Relaxed structures: R-3m Cs2O(0001) on Fd-3m Ge(111)

1 cell of Cs2O(0001) on 1 of Ge(111), with [2-1-10] along [10-1]; the film is strained by −3.7% and −3.7% in the plane and +4.4% along its normal. The learned potential PET-MAD placed the film on the substrate, for up to three pairs of terminations. DFT then relaxed up to 6 Å on each side of the interface, with the rest of the substrate held and the rest of the film rigid, and the same atoms of each slab alone.

The interface (6 Cs, 14 Ge, 1 H and 3 O atoms), relaxed in r2SCAN+rVV10:
24
Lattice="4.0008 0 0 -2.0004 3.4648 0 0 0 56" pbc="T T F"
H 2.011 1.156 7.322
Ge 2.009 1.157 8.864
Ge 0.008 2.312 9.643
Ge 0.007 2.311 12.088
Ge 0.007 0.001 12.91
Ge 0 0 15.359
Ge 2 1.155 16.176
Ge 2 1.155 18.626
Ge 0 2.31 19.443
Ge 0 2.31 21.893
Ge 0 0 22.709
Ge -1.997 3.461 25.171
Ge 2.003 1.152 25.978
Ge 1.987 1.159 28.459
Ge -0.013 2.313 29.257
Cs 3.981 0.007 32.337
O -0.021 2.316 34.06
Cs 1.981 1.161 35.54
Cs -0.009 2.316 39.026
O 1.991 1.162 40.606
Cs 3.992 0.006 42.181
Cs 1.991 1.177 45.73
O 3.992 0.009 47.274
Cs -0.007 2.32 48.868

The strained slab of R-3m Cs2O(0001) alone (6 Cs and 3 O atoms), relaxed in r2SCAN+rVV10:
9
Lattice="4.0008 0 0 -2.0004 3.4648 0 0 0 30.24" pbc="T T F"
Cs -1.993 3.461 6.869
O 0.01 2.309 8.441
Cs 2.01 1.157 10.011
Cs 0.006 2.315 13.501
O 2.006 1.161 15.08
Cs 0.006 0.005 16.655
Cs 2.006 1.176 20.204
O 0.006 0.008 21.749
Cs 0.008 2.318 23.342
